Relaxed structures from a DFT study of Ti(OiPr)4 adsorbed on bare α-Al2O3(0001)

They can include metastable forms and reference structures, such as a clean host or a free molecule. Learned potentials proposed many of the starting structures, and made any amorphous part.

A slab (Al56C12H28O88Ti), relaxed in r2SCAN+rVV10 with the first 35 atoms held:
185
Lattice="12.5758 0 0 -6.2879 10.891 0 0 0 31" pbc="T T F"
Al 0.001 0 5
Al 8.085 1.556 5
Al 3.594 3.112 5
Al -0.897 4.668 5
Al 7.187 6.224 5
Al 2.696 7.78 5
Al -1.796 9.335 5
O 11.002 0.59 5.137
O 1.299 1.069 5.137
O 3.871 1.453 5.137
O 6.511 2.146 5.137
O 9.383 2.625 5.137
O -0.621 3.009 5.137
O 2.019 3.702 5.137
O 4.892 4.181 5.137
O 7.464 4.565 5.137
O -2.472 5.258 5.137
O 0.401 5.737 5.137
O 2.972 6.121 5.137
O 5.612 6.814 5.137
O -4.091 7.293 5.137
O -1.519 7.677 5.137
O 1.121 8.369 5.137
O 3.994 8.848 5.137
O 6.565 9.233 5.137
O -3.37 9.925 5.137
O -0.498 10.404 5.137
O 2.074 10.789 5.137
Al 5.391 1.038 6.002
Al 0.899 2.594 6.002
Al 8.984 4.149 6.002
Al 4.492 5.705 6.002
Al 0.001 7.261 6.002
Al -4.49 8.817 6.002
Al 3.594 10.373 6.002
Al 2.695 0.52 6.283
Al 10.78 2.076 6.281
Al 6.288 3.632 6.282
Al 1.798 5.187 6.285
Al -2.695 6.741 6.285
Al 5.39 8.297 6.283
Al 0.9 9.853 6.283
O 4.276 0.058 7.29
O 6.788 0.554 7.274
O 9.593 0.929 7.271
O -0.211 1.621 7.277
O 2.302 2.111 7.283
O 5.096 2.489 7.28
O 7.867 3.175 7.276
O 10.384 3.68 7.278
O 0.611 4.048 7.284
O 3.38 4.733 7.274
O 5.89 5.231 7.273
O 8.702 5.607 7.286
O -1.116 6.292 7.284
O 1.403 6.79 7.288
O 4.204 7.155 7.276
O 6.976 7.837 7.286
O -3.086 8.34 7.291
O -0.288 8.716 7.293
O 2.476 9.397 7.285
O 4.998 9.891 7.277
O -4.772 10.267 7.279
Al 8.083 1.551 8.151
Al 3.59 3.12 8.176
Al -0.9 4.676 8.171
Al 7.183 6.218 8.181
Al 2.704 7.779 8.186
Al -1.797 9.334 8.192
Al -6.282 10.889 8.159
Al 5.383 1.035 8.57
Al 0.908 2.597 8.602
Al 8.977 4.16 8.603
Al 4.492 5.71 8.571
Al 0.006 7.271 8.585
Al -4.486 8.807 8.581
Al 3.59 10.357 8.598
O 11.182 0.483 9.437
O 6.673 2.025 9.449
O 9.22 2.517 9.435
O 2.217 3.596 9.443
O 7.455 4.798 9.436
O 8.386 0.125 9.486
O 1.092 0.973 9.485
O 3.885 1.652 9.494
O -0.636 3.219 9.459
O 4.707 4.1 9.479
O -2.289 5.117 9.516
O 0.213 5.655 9.471
O 2.994 6.323 9.488
O 5.774 6.698 9.489
O 8.311 7.199 9.504
O -1.497 7.878 9.506
O 1.295 8.268 9.505
O 3.804 8.733 9.453
O 6.587 9.434 9.469
O -3.208 9.805 9.501
O -0.68 10.327 9.506
Al 10.781 2.06 10.327
Al 6.295 3.643 10.434
Al 2.669 0.533 10.496
Al 1.798 5.179 10.457
Al -2.695 6.708 10.517
Al 5.383 8.304 10.466
Al 0.935 9.874 10.508
Al 12.554 -0.001 10.734
Al 8.098 1.58 10.717
Al 3.565 3.108 10.763
Al -0.888 4.648 10.761
Al 7.211 6.201 10.774
Al 2.71 7.821 10.782
Al -1.793 9.332 10.778
O 7.713 3.129 11.463
O 0.646 4.216 11.527
O 5.137 9.787 11.541
O 6.988 0.484 11.626
Al 5.387 1.038 11.636
O -0.477 1.541 11.631
O 2.423 2.014 11.61
O 5.112 2.703 11.612
O 3.189 4.635 11.631
O 6.074 5.106 11.629
O 8.721 5.751 11.644
O -1.282 6.167 11.649
O 1.588 6.681 11.623
O 4.221 7.374 11.639
O 6.789 7.74 11.623
O -2.911 8.215 11.643
O -0.26 8.934 11.642
O 2.35 9.364 11.644
O -4.8 10.485 11.637
O -2.211 10.86 11.635
O 9.637 1.216 11.654
Al 4.495 5.707 11.654
Al 0.007 7.265 11.697
Al -4.491 8.819 11.683
O -1.981 3.516 11.774
Al 0.877 2.6 12.056
Al 8.952 4.117 12.114
Al 3.638 10.415 12.086
Ti 10.769 2.133 13.429
H 7.028 3.149 13.488
O 10.436 0.167 13.714
O 0.181 2.628 13.709
O 9.051 3.318 13.733
H 1.573 5.037 13.729
H 7.762 0.92 14.002
H 2.881 2.914 14.037
H 4.775 9.145 14.031
H -5.831 10.612 14.09
C 7.732 3.048 14.319
H -0.069 5.177 14.364
C 0.929 4.784 14.573
C 4.732 10.074 14.616
C 7.609 1.625 14.819
C 0.878 3.28 14.791
C 2.27 2.678 14.912
H 7.526 5.112 14.903
H 2.219 1.592 15.014
C 6.151 10.442 14.991
H 6.594 1.477 15.199
O 10.825 2.281 15.235
C 7.374 4.12 15.333
H -2.402 4.819 15.518
H 1.315 5.269 15.473
H 2.811 9.57 15.451
H -0.111 0.45 15.606
H 8.306 1.388 15.622
H 6.312 4.023 15.574
H 6.599 9.618 15.551
H 0.308 3.046 15.688
H 2.765 3.09 15.795
C 3.8 9.879 15.793
H 7.94 4.05 16.261
C -1.98 4.394 16.427
H 3.698 10.806 16.356
C 10.419 2.882 16.45
H -0.927 4.666 16.491
H 4.194 9.108 16.458
H 9.356 2.66 16.584
H -2.494 4.834 17.284
C 11.172 2.257 17.619
H -0.334 2.471 17.558
H 11.041 1.177 17.651
H 10.797 2.677 18.555

A slab (Al56C12H28O88Ti), relaxed in r2SCAN+rVV10 with the first 35 atoms held:
185
Lattice="12.5758 0 0 -6.2879 10.891 0 0 0 31" pbc="T T F"
Al 0.001 0 5
Al 8.085 1.556 5
Al 3.594 3.112 5
Al -0.897 4.668 5
Al 7.187 6.224 5
Al 2.696 7.78 5
Al -1.796 9.335 5
O 11.002 0.59 5.137
O 1.299 1.069 5.137
O 3.871 1.453 5.137
O 6.511 2.146 5.137
O 9.383 2.625 5.137
O -0.621 3.009 5.137
O 2.019 3.702 5.137
O 4.892 4.181 5.137
O 7.464 4.565 5.137
O -2.472 5.258 5.137
O 0.401 5.737 5.137
O 2.972 6.121 5.137
O 5.612 6.814 5.137
O -4.091 7.293 5.137
O -1.519 7.677 5.137
O 1.121 8.369 5.137
O 3.994 8.848 5.137
O 6.565 9.233 5.137
O -3.37 9.925 5.137
O -0.498 10.404 5.137
O 2.074 10.789 5.137
Al 5.391 1.038 6.002
Al 0.899 2.594 6.002
Al 8.984 4.149 6.002
Al 4.492 5.705 6.002
Al 0.001 7.261 6.002
Al -4.49 8.817 6.002
Al 3.594 10.373 6.002
Al 2.695 0.518 6.278
Al 10.78 2.075 6.287
Al 6.29 3.63 6.284
Al 1.797 5.187 6.282
Al -2.695 6.741 6.279
Al 5.392 8.298 6.287
Al 0.9 9.857 6.284
O 4.283 0.062 7.269
O 6.798 0.559 7.29
O 9.59 0.934 7.301
O -0.221 1.615 7.285
O 2.294 2.117 7.274
O 5.108 2.495 7.275
O 7.872 3.173 7.28
O 10.381 3.67 7.274
O 0.613 4.047 7.281
O 3.377 4.737 7.28
O 5.894 5.233 7.289
O 8.694 5.593 7.273
O -1.109 6.282 7.271
O 1.411 6.789 7.286
O 4.205 7.163 7.294
O 6.962 7.841 7.285
O -3.09 8.332 7.268
O -0.277 8.714 7.27
O 2.48 9.401 7.296
O 4.989 9.896 7.291
O -4.785 10.263 7.273
Al -1.791 9.329 8.144
Al 8.082 1.568 8.2
Al 3.592 3.118 8.152
Al -0.902 4.664 8.166
Al 7.195 6.218 8.183
Al 2.699 7.785 8.193
Al 6.287 10.882 8.171
Al 5.41 1.038 8.599
Al 0.884 2.601 8.602
Al 8.977 4.142 8.575
Al 4.502 5.713 8.585
Al 0.012 7.262 8.567
Al -4.505 8.796 8.598
Al 3.586 10.382 8.591
O 1.11 0.946 9.446
O 3.865 1.667 9.416
O 8.289 7.165 9.434
O -1.493 7.88 9.437
O -3.193 9.818 9.41
O 8.366 0.103 9.527
O 11.166 0.484 9.511
O 6.701 2.037 9.464
O 9.194 2.549 9.51
O -0.629 3.228 9.453
O 2.201 3.569 9.481
O 4.703 4.092 9.475
O 7.477 4.757 9.494
O -2.306 5.141 9.464
O 0.222 5.653 9.466
O 2.999 6.328 9.499
O 5.785 6.711 9.509
O 1.285 8.256 9.504
O 3.813 8.779 9.516
O 6.588 9.463 9.504
O -0.703 10.306 9.479
Al 2.711 0.506 10.255
Al -2.704 6.74 10.418
Al 10.798 2.091 10.504
Al 6.27 3.607 10.482
Al 1.795 5.173 10.473
Al 5.439 8.32 10.522
Al 0.857 9.88 10.521
Al 3.588 3.078 10.728
Al -0.892 4.661 10.738
Al -1.818 9.335 10.711
Al 0.014 0.038 10.77
Al 8.03 1.546 10.807
Al 7.193 6.247 10.776
Al 2.703 7.795 10.78
O -2.933 8.203 11.469
O 9.592 1.156 11.647
O -0.325 1.579 11.623
O 2.421 1.873 11.575
O 5.09 2.634 11.558
O -2.011 3.57 11.629
O 0.622 4.269 11.58
O 3.188 4.592 11.624
O 6.06 5.115 11.625
O 8.715 5.807 11.615
O -1.299 6.193 11.59
O 1.587 6.672 11.631
O 4.233 7.373 11.645
O -0.319 8.926 11.633
O 2.276 9.318 11.647
O 5.188 9.815 11.649
O -2.296 10.869 11.592
O 6.858 0.471 11.67
O 7.657 3.079 11.658
Al 8.973 4.139 11.651
Al 4.475 5.695 11.691
Al 0.002 7.263 11.657
O 6.861 7.79 11.654
Al 3.59 10.382 11.66
O -4.74 10.457 11.702
Al 0.916 2.691 12.126
Al 5.291 1.031 12.157
Al -4.379 8.756 12.171
Ti 2.441 0.543 13.207
H -2.618 6.891 13.53
O 1.727 2.603 13.72
H 6.081 8.805 13.666
O -3.634 9.403 13.69
O 4.351 1.033 13.779
H 5.97 3.283 13.906
H 4.249 3.663 14.002
H -0.591 4.052 13.99
H -1.651 9.106 14.121
H 11.639 0.174 14.321
O 1.072 0.301 14.351
H -0.846 2.346 14.379
H 1.679 5.121 14.393
C 5.087 3.23 14.547
C -2.76 7.307 14.527
C -2.63 8.82 14.531
C -0.38 3.27 14.728
C 6.094 9.102 14.714
H 6.807 1.108 14.823
C 4.774 1.796 14.938
C 1.124 3.111 14.913
H -3.748 7.015 14.898
C 6.183 10.611 14.882
H 5.143 8.769 15.14
H -2.011 6.872 15.195
H 6.901 8.594 15.242
C 1.762 4.45 15.252
H 5.276 3.817 15.45
C 5.982 1.104 15.542
H 2.816 4.337 15.5
H 3.934 1.783 15.644
H 1.321 2.39 15.713
H -0.856 3.563 15.666
H 5.76 0.07 15.806
C -2.786 9.371 15.94
H -2.797 10.461 15.949
H 1.255 4.904 16.108
C 12.357 0.105 16.352
H 6.312 1.633 16.438
H -3.722 9.022 16.379
H -0.258 1.185 16.483
H -1.963 9.03 16.572
H 5.16 10.565 16.774
H -5.65 10.606 16.905

The free adsorbate (C12H28O4Ti), relaxed in r2SCAN+rVV10:
45
C12H28O4Ti
Ti -0.091 -0.171 -0.616
C 0.065 0.322 3.537
C -0.572 0.799 2.244
C -0.357 2.284 2.004
O -0.027 0.058 1.169
H -0.093 -0.749 3.668
H 1.14 0.512 3.513
H -0.363 0.845 4.393
H -1.652 0.595 2.279
H 0.713 2.501 1.962
H -0.811 2.586 1.059
H -0.799 2.875 2.808
C 1.703 -3.219 -0.71
C 0.182 -3.223 -0.699
C -0.38 -3.707 0.628
O -0.31 -1.928 -0.975
H 2.076 -2.825 -1.656
H 2.079 -2.588 0.1
H 2.094 -4.228 -0.571
H -0.178 -3.878 -1.503
H -1.47 -3.697 0.607
H -0.045 -4.723 0.844
H -0.044 -3.049 1.434
C 2.496 2.602 -1.094
C 2.636 1.118 -0.797
C 3.863 0.511 -1.456
O 1.486 0.438 -1.259
H 3.363 3.155 -0.725
H 2.414 2.76 -2.171
H 1.6 3.003 -0.62
H 2.706 0.976 0.292
H 3.801 0.632 -2.539
H 3.93 -0.554 -1.231
H 4.773 1 -1.102
C -3.444 2.012 -0.733
C -2.827 0.897 -1.562
C -3.5 -0.443 -1.317
O -1.448 0.822 -1.269
H -4.499 2.137 -0.979
H -2.928 2.955 -0.918
H -3.361 1.774 0.331
H -2.917 1.154 -2.626
H -4.557 -0.4 -1.586
H -3.02 -1.227 -1.901
H -3.424 -0.712 -0.259
